Relaxed structures from a DFT study of cyclo[C(CH2CH3)(O)CCHCHCHCH] adsorbed on Mo(321)

They can include metastable forms and reference structures, such as a clean host or a free molecule. Learned potentials proposed many of the starting structures, and made any amorphous part.

A slab (C8H9Mo66O), relaxed in rev-vdW-DF2 with the first 30 atoms held:
84
Lattice="9.9571 0 0 -1.9914 11.1768 0 0 0 25" pbc="T T F"
Mo 0 0 6
Mo 7.966 1.863 6
Mo 5.974 3.726 6
Mo 3.983 5.588 6
Mo 1.991 7.451 6
Mo 0 9.314 6
Mo 2.987 0.532 6.841
Mo 0.996 2.395 6.841
Mo 8.961 4.258 6.841
Mo 6.97 6.121 6.841
Mo 4.978 7.983 6.841
Mo 2.987 9.846 6.841
Mo 5.974 1.065 7.683
Mo 3.983 2.927 7.683
Mo 1.991 4.79 7.683
Mo 0 6.653 7.683
Mo 7.966 8.516 7.683
Mo 5.974 10.379 7.683
Mo 8.961 1.597 8.525
Mo 6.97 3.46 8.525
Mo 4.978 5.322 8.525
Mo 2.987 7.185 8.525
Mo 0.996 9.048 8.525
Mo -0.996 10.911 8.525
Mo 3.983 0.266 9.366
Mo 1.991 2.129 9.366
Mo 0 3.992 9.366
Mo 7.966 5.854 9.366
Mo 5.974 7.717 9.366
Mo 3.983 9.58 9.366
Mo 6.983 0.795 10.203
Mo 4.993 2.656 10.203
Mo 3.003 4.522 10.199
Mo 1.017 6.384 10.219
Mo -0.972 8.25 10.215
Mo 6.99 10.103 10.209
Mo 0.042 1.301 11.06
Mo 8.009 3.174 11.066
Mo 6.01 5.02 11.1
Mo 4.024 6.895 11.079
Mo 2.036 8.764 11.066
Mo 0.043 10.62 11.072
Mo 3.016 1.869 11.882
Mo 1.007 3.714 11.872
Mo -0.962 5.574 11.9
Mo 7.003 7.405 11.918
Mo 5.021 9.31 11.879
Mo 3.006 11.167 11.924
Mo 3.962 4.213 12.735
Mo 1.988 6.112 12.747
Mo 8.017 0.506 12.753
Mo 6.013 2.347 12.77
Mo 0.02 7.983 12.779
Mo 7.998 9.821 12.759
Mo 1.031 1.082 13.486
Mo 8.979 2.942 13.461
Mo 4.943 6.81 13.546
Mo 2.966 8.508 13.496
Mo 0.984 10.41 13.485
Mo 6.922 4.687 13.598
Mo 1.927 3.415 14.241
Mo -0.043 5.307 14.221
Mo 7.974 7.143 14.213
Mo 5.972 9.037 14.238
Mo 4.011 10.836 14.224
Mo 4.025 1.655 14.434
O 4.954 4.976 14.547
C 5.896 2.91 14.986
C 5.061 4.023 15.649
H 6.863 1.032 15.722
C 5.945 1.679 15.742
C 3.702 3.397 15.926
H 2.875 4.107 16.189
H 6.703 5.1 16.503
C 4.877 1.341 16.645
C 3.732 2.167 16.689
H 4.653 6.609 16.699
C 5.722 4.713 16.842
H 4.918 0.415 17.222
H 2.853 1.852 17.252
C 4.88 5.832 17.448
H 5.938 3.933 17.592
H 3.926 5.454 17.845
H 5.418 6.314 18.277

A slab (C8H9Mo66O), relaxed in rev-vdW-DF2 with the first 30 atoms held:
84
Lattice="9.9571 0 0 -1.9914 11.1768 0 0 0 25" pbc="T T F"
Mo 0 0 6
Mo 7.966 1.863 6
Mo 5.974 3.726 6
Mo 3.983 5.588 6
Mo 1.991 7.451 6
Mo 0 9.314 6
Mo 2.987 0.532 6.841
Mo 0.996 2.395 6.841
Mo 8.961 4.258 6.841
Mo 6.97 6.121 6.841
Mo 4.978 7.983 6.841
Mo 2.987 9.846 6.841
Mo 5.974 1.065 7.683
Mo 3.983 2.927 7.683
Mo 1.991 4.79 7.683
Mo 0 6.653 7.683
Mo 7.966 8.516 7.683
Mo 5.974 10.379 7.683
Mo 8.961 1.597 8.525
Mo 6.97 3.46 8.525
Mo 4.978 5.322 8.525
Mo 2.987 7.185 8.525
Mo 0.996 9.048 8.525
Mo -0.996 10.911 8.525
Mo 3.983 0.266 9.366
Mo 1.991 2.129 9.366
Mo 0 3.992 9.366
Mo 7.966 5.854 9.366
Mo 5.974 7.717 9.366
Mo 3.983 9.58 9.366
Mo 6.993 0.792 10.201
Mo 4.993 2.656 10.206
Mo 2.996 4.522 10.206
Mo 1.011 6.395 10.229
Mo -0.97 8.241 10.207
Mo 7.004 10.105 10.234
Mo 0.051 1.304 11.073
Mo 8.004 3.164 11.071
Mo 6.011 5.04 11.051
Mo 4.016 6.903 11.063
Mo 2.02 8.761 11.075
Mo 0.033 10.598 11.059
Mo 3.018 1.815 11.911
Mo 1.032 3.703 11.919
Mo -0.977 5.58 11.888
Mo 7.005 7.44 11.907
Mo 5.024 9.316 11.892
Mo 3.03 11.161 11.901
Mo 5.993 2.371 12.75
Mo 4.037 4.218 12.739
Mo 7.988 0.539 12.772
Mo 2.081 6.084 12.775
Mo 0.061 7.971 12.848
Mo 7.972 9.829 12.76
Mo 0.986 1.104 13.487
Mo 8.925 2.919 13.497
Mo 6.917 4.822 13.493
Mo 4.985 6.654 13.47
Mo 3.022 8.54 13.508
Mo 0.981 10.382 13.634
Mo 3.955 1.636 14.223
Mo 2.014 3.474 14.236
Mo -0.174 5.294 14.21
Mo 5.956 9.042 14.202
Mo 3.984 10.939 14.244
Mo 7.866 7.124 14.312
O 1.756 5.624 14.938
C 0.088 7.354 15.062
C -0.186 8.752 15.29
H -1.23 9.107 15.421
C 2.526 7.832 15.561
C 1.393 6.848 15.722
C 2.201 9.246 15.7
C 0.813 9.684 15.75
H 3.434 7.519 16.097
H 2.919 9.879 16.254
H 0.52 10.52 16.388
H 0.176 4.534 16.889
C 1.22 6.441 17.194
H -0.897 5.894 17.302
C 0.093 5.456 17.495
H 2.189 6.026 17.523
H 1.067 7.373 17.766
H 0.125 5.143 18.549

A slab (C8H9Mo66O), relaxed in rev-vdW-DF2 with the first 30 atoms held:
84
Lattice="9.9571 0 0 -1.9914 11.1768 0 0 0 25" pbc="T T F"
Mo 0 0 6
Mo 7.966 1.863 6
Mo 5.974 3.726 6
Mo 3.983 5.588 6
Mo 1.991 7.451 6
Mo 0 9.314 6
Mo 2.987 0.532 6.841
Mo 0.996 2.395 6.841
Mo 8.961 4.258 6.841
Mo 6.97 6.121 6.841
Mo 4.978 7.983 6.841
Mo 2.987 9.846 6.841
Mo 5.974 1.065 7.683
Mo 3.983 2.927 7.683
Mo 1.991 4.79 7.683
Mo 0 6.653 7.683
Mo 7.966 8.516 7.683
Mo 5.974 10.379 7.683
Mo 8.961 1.597 8.525
Mo 6.97 3.46 8.525
Mo 4.978 5.322 8.525
Mo 2.987 7.185 8.525
Mo 0.996 9.048 8.525
Mo -0.996 10.911 8.525
Mo 3.983 0.266 9.366
Mo 1.991 2.129 9.366
Mo 0 3.992 9.366
Mo 7.966 5.854 9.366
Mo 5.974 7.717 9.366
Mo 3.983 9.58 9.366
Mo 6.993 0.799 10.216
Mo 4.999 2.651 10.209
Mo 3 4.52 10.203
Mo 1.01 6.382 10.203
Mo -0.98 8.248 10.197
Mo 6.991 10.109 10.219
Mo 0.045 1.313 11.066
Mo 8.008 3.168 11.072
Mo 6.017 5.027 11.061
Mo 4.027 6.899 11.067
Mo 2.027 8.745 11.1
Mo 0.041 10.62 11.079
Mo 3.03 1.857 11.88
Mo 1.015 3.716 11.922
Mo -0.967 5.595 11.881
Mo 6.983 7.44 11.875
Mo 5.011 9.299 11.901
Mo 3.019 11.129 11.919
Mo -0.022 7.936 12.735
Mo 7.961 9.839 12.747
Mo 7.984 0.531 12.78
Mo 6.007 2.369 12.76
Mo 4.035 4.231 12.754
Mo 2.034 6.073 12.77
Mo 0.974 1.054 13.495
Mo 8.95 2.959 13.482
Mo 7.007 4.808 13.486
Mo 4.997 6.666 13.463
Mo 0.958 10.532 13.548
Mo 2.939 8.408 13.601
Mo 3.978 1.585 14.238
Mo 2.019 3.385 14.222
Mo 7.9 7.143 14.244
Mo 5.93 9.032 14.221
Mo 3.988 10.866 14.214
Mo 0.045 5.394 14.428
O 0.959 8.691 14.538
C 1.928 6.644 15.003
H 2.887 4.75 15.704
C 1.967 5.396 15.733
C 1.087 7.753 15.663
C -0.264 7.121 15.956
H -1.087 7.828 16.23
H 2.631 9.038 16.397
C 0.892 5.034 16.617
C -0.244 5.869 16.683
C 1.723 8.552 16.807
H 1.019 9.367 17.057
H 0.931 4.097 17.177
H 8.831 5.551 17.24
H 2.838 6.985 17.834
C 2.099 7.767 18.059
H 1.226 7.289 18.525
H 2.545 8.446 18.8

A slab (C8H9Mo66O), relaxed in rev-vdW-DF2 with the first 30 atoms held:
84
Lattice="9.9571 0 0 -1.9914 11.1768 0 0 0 25" pbc="T T F"
Mo 0 0 6
Mo 7.966 1.863 6
Mo 5.974 3.726 6
Mo 3.983 5.588 6
Mo 1.991 7.451 6
Mo 0 9.314 6
Mo 2.987 0.532 6.841
Mo 0.996 2.395 6.841
Mo 8.961 4.258 6.841
Mo 6.97 6.121 6.841
Mo 4.978 7.983 6.841
Mo 2.987 9.846 6.841
Mo 5.974 1.065 7.683
Mo 3.983 2.927 7.683
Mo 1.991 4.79 7.683
Mo 0 6.653 7.683
Mo 7.966 8.516 7.683
Mo 5.974 10.379 7.683
Mo 8.961 1.597 8.525
Mo 6.97 3.46 8.525
Mo 4.978 5.322 8.525
Mo 2.987 7.185 8.525
Mo 0.996 9.048 8.525
Mo -0.996 10.911 8.525
Mo 3.983 0.266 9.366
Mo 1.991 2.129 9.366
Mo 0 3.992 9.366
Mo 7.966 5.854 9.366
Mo 5.974 7.717 9.366
Mo 3.983 9.58 9.366
Mo 6.996 0.8 10.216
Mo 5 2.66 10.229
Mo 3.006 4.511 10.219
Mo 1.022 6.382 10.205
Mo -0.981 8.242 10.208
Mo 6.994 10.106 10.218
Mo 0.04 1.305 11.063
Mo 7.995 3.184 11.077
Mo 5.997 5.034 11.052
Mo 4.03 6.891 11.073
Mo 2.034 8.761 11.063
Mo 0.035 10.619 11.063
Mo 3.014 1.848 11.905
Mo 1.026 3.726 11.934
Mo -0.985 5.591 11.873
Mo 6.986 7.435 11.876
Mo 5.014 9.302 11.892
Mo 3.026 11.157 11.904
Mo 2.039 6.122 12.726
Mo 7.992 0.523 12.775
Mo 5.992 2.38 12.754
Mo 4.004 4.241 12.78
Mo 0.048 7.966 12.759
Mo 8.004 9.775 12.781
Mo 0.977 1.091 13.492
Mo 8.962 2.859 13.545
Mo 4.981 6.697 13.468
Mo 2.958 8.539 13.481
Mo 0.97 10.396 13.481
Mo 7.025 4.854 13.582
Mo 3.941 1.562 14.207
Mo 0.003 5.499 14.247
Mo 5.931 9.044 14.212
Mo 3.948 10.88 14.227
Mo 1.913 3.413 14.317
Mo 7.936 7.153 14.422
C 8.451 3.842 15.343
H 6.315 3.338 15.728
C 7.06 4.139 15.696
O 0.878 4.413 15.825
C 6.715 5.438 16.189
C -0.512 4.518 16.33
C -0.824 6.047 16.317
H 5.678 5.646 16.468
C 7.72 6.402 16.507
H -0.102 6.647 16.885
H 8.948 1.847 17.139
H 7.456 7.259 17.135
H 0.723 2.18 17.336
C -0.275 2.398 17.745
C -0.561 3.896 17.732
H 8.396 4.107 18.144
H 0.172 4.442 18.349
H -0.313 2.011 18.774

A slab (C8H9Mo66O), relaxed in rev-vdW-DF2 with the first 30 atoms held:
84
Lattice="9.9571 0 0 -1.9914 11.1768 0 0 0 25" pbc="T T F"
Mo 0 0 6
Mo 7.966 1.863 6
Mo 5.974 3.726 6
Mo 3.983 5.588 6
Mo 1.991 7.451 6
Mo 0 9.314 6
Mo 2.987 0.532 6.841
Mo 0.996 2.395 6.841
Mo 8.961 4.258 6.841
Mo 6.97 6.121 6.841
Mo 4.978 7.983 6.841
Mo 2.987 9.846 6.841
Mo 5.974 1.065 7.683
Mo 3.983 2.927 7.683
Mo 1.991 4.79 7.683
Mo 0 6.653 7.683
Mo 7.966 8.516 7.683
Mo 5.974 10.379 7.683
Mo 8.961 1.597 8.525
Mo 6.97 3.46 8.525
Mo 4.978 5.322 8.525
Mo 2.987 7.185 8.525
Mo 0.996 9.048 8.525
Mo -0.996 10.911 8.525
Mo 3.983 0.266 9.366
Mo 1.991 2.129 9.366
Mo 0 3.992 9.366
Mo 7.966 5.854 9.366
Mo 5.974 7.717 9.366
Mo 3.983 9.58 9.366
Mo 6.981 0.79 10.205
Mo 4.988 2.654 10.202
Mo 3.006 4.521 10.203
Mo 1.024 6.386 10.217
Mo -0.976 8.252 10.207
Mo 6.982 10.115 10.206
Mo 0.024 1.326 11.076
Mo 8.017 3.181 11.08
Mo 6.009 5.031 11.068
Mo 4.036 6.879 11.094
Mo 2.041 8.752 11.067
Mo 0.033 10.613 11.059
Mo 3.011 1.854 11.848
Mo 1.048 3.72 11.909
Mo -0.934 5.572 11.884
Mo 7.009 7.45 11.901
Mo 5.003 9.292 11.921
Mo 2.991 11.143 11.876
Mo 7.987 0.49 12.745
Mo 5.97 2.33 12.729
Mo 4.001 4.195 12.823
Mo 2.041 6.115 12.768
Mo 0.033 7.971 12.763
Mo 7.984 9.846 12.759
Mo 1.031 1.086 13.448
Mo 6.998 4.844 13.489
Mo 2.969 8.53 13.505
Mo 0.981 10.343 13.478
Mo 8.858 2.931 13.644
Mo 4.999 6.727 13.578
Mo 1.903 3.408 14.242
Mo -0.026 5.324 14.205
Mo 8.004 7.212 14.225
Mo 5.974 8.998 14.237
Mo 3.92 1.556 14.284
Mo 3.971 10.97 14.318
O 5.121 4.79 14.605
C 6.78 3.069 14.676
C 7.395 1.801 15.091
H 8.535 1.73 15.276
C 5.737 3.741 15.59
C 6.673 0.981 16.035
C 4.73 2.695 15.997
C 5.274 1.332 16.237
H 6.835 5.436 16.339
H 7.207 0.358 16.758
H 4.028 3.023 16.777
C 6.243 4.598 16.755
H 4.745 0.749 16.998
H 5.361 5.046 17.246
H 8.014 3.45 17.301
C 7.095 3.838 17.768
H 6.549 2.992 18.209
H 7.395 4.511 18.584
